Relaxed surfaces of AgSn2As3 (Cc)

Miller indices refer to the conventional cell with roughly a = 7.5 Å, b = 13.0 Å, c = 7.5 Å, beta = 109.2°. A slab's termination, or an adsorbate's site, needn't be the most stable one. Unless it was free, the lattice is the bulk crystal's, which may come from another functional.

A (010) slab with H added as an adsorbate (Ag4As12HSn8), relaxed in RPBE with the first 16 atoms held:
25
Lattice="7.5556 0 0 -2.4608 7.1688 0 0 0 25.4713" pbc="T T F"
As 3.64 2.633 5.846
As -1.303 6.258 5.889
Sn 3.481 0.113 6.538
Ag 5.889 3.754 6.475
As -0.003 2.609 8.171
Sn 2.641 3.353 8.205
Sn -2.377 7.047 8.181
As 2.624 6.102 8.267
Ag 3.809 0.027 10.276
Sn 6.25 3.411 10.419
As -1.094 6.147 10.409
As 3.719 2.596 10.532
As 2.489 6.18 12.44
As 0.136 2.563 12.562
Sn 5.02 6.996 12.552
Ag 2.579 3.611 12.695
Sn 6.328 3.469 14.716
As 3.758 2.62 14.801
As -1.213 6.198 14.796
Sn 1.461 7.005 14.791
Ag 4.557 7.084 16.551
As 0.231 2.433 16.743
Sn 2.692 3.598 17.146
As 2.245 6.245 17.209
H -0.543 3.176 17.844

A (010) slab with H added as an adsorbate (Ag4As12HSn8), relaxed in RPBE with the first 16 atoms held:
25
Lattice="7.5556 0 0 -2.4608 7.1688 0 0 0 25.4713" pbc="T T F"
As 3.64 2.633 5.846
As -1.303 6.258 5.889
Sn 3.481 0.113 6.538
Ag 5.889 3.754 6.475
As -0.003 2.609 8.171
Sn 2.641 3.353 8.205
Sn -2.377 7.047 8.181
As 2.624 6.102 8.267
Ag 3.809 0.027 10.276
Sn 6.25 3.411 10.419
As -1.094 6.147 10.409
As 3.719 2.596 10.532
As 2.489 6.18 12.44
As 0.136 2.563 12.562
Sn 5.02 6.996 12.552
Ag 2.579 3.611 12.695
As 3.786 2.569 14.74
Sn 6.381 3.398 14.831
As -1.221 6.165 14.791
Sn 1.435 6.987 14.796
Ag 7.189 0.175 16.513
Sn 2.448 3.548 16.885
As -0.077 2.693 17.121
As 2.447 6.216 17.109
H 3.236 2.983 18.341

A (010) slab with OH added as an adsorbate (Ag4As12HOSn8), relaxed in RPBE with the first 16 atoms held:
26
Lattice="7.5556 0 0 -2.4608 7.1688 0 0 0 25.4713" pbc="T T F"
As 3.64 2.633 5.846
As -1.303 6.258 5.889
Sn 3.481 0.113 6.538
Ag 5.889 3.754 6.475
As -0.003 2.609 8.171
Sn 2.641 3.353 8.205
Sn -2.377 7.047 8.181
As 2.624 6.102 8.267
Ag 3.809 0.027 10.276
Sn 6.25 3.411 10.419
As -1.094 6.147 10.409
As 3.719 2.596 10.532
As 2.489 6.18 12.44
As 0.136 2.563 12.562
Sn 5.02 6.996 12.552
Ag 2.579 3.611 12.695
As 3.784 2.569 14.735
Sn 6.376 3.392 14.833
As -1.219 6.162 14.788
Sn 1.434 6.992 14.793
Ag 7.199 0.175 16.507
Sn 2.411 3.588 16.864
As -0.107 2.688 17.135
As 2.444 6.254 17.119
O 3.389 3.079 18.56
H 3.265 2.14 18.78
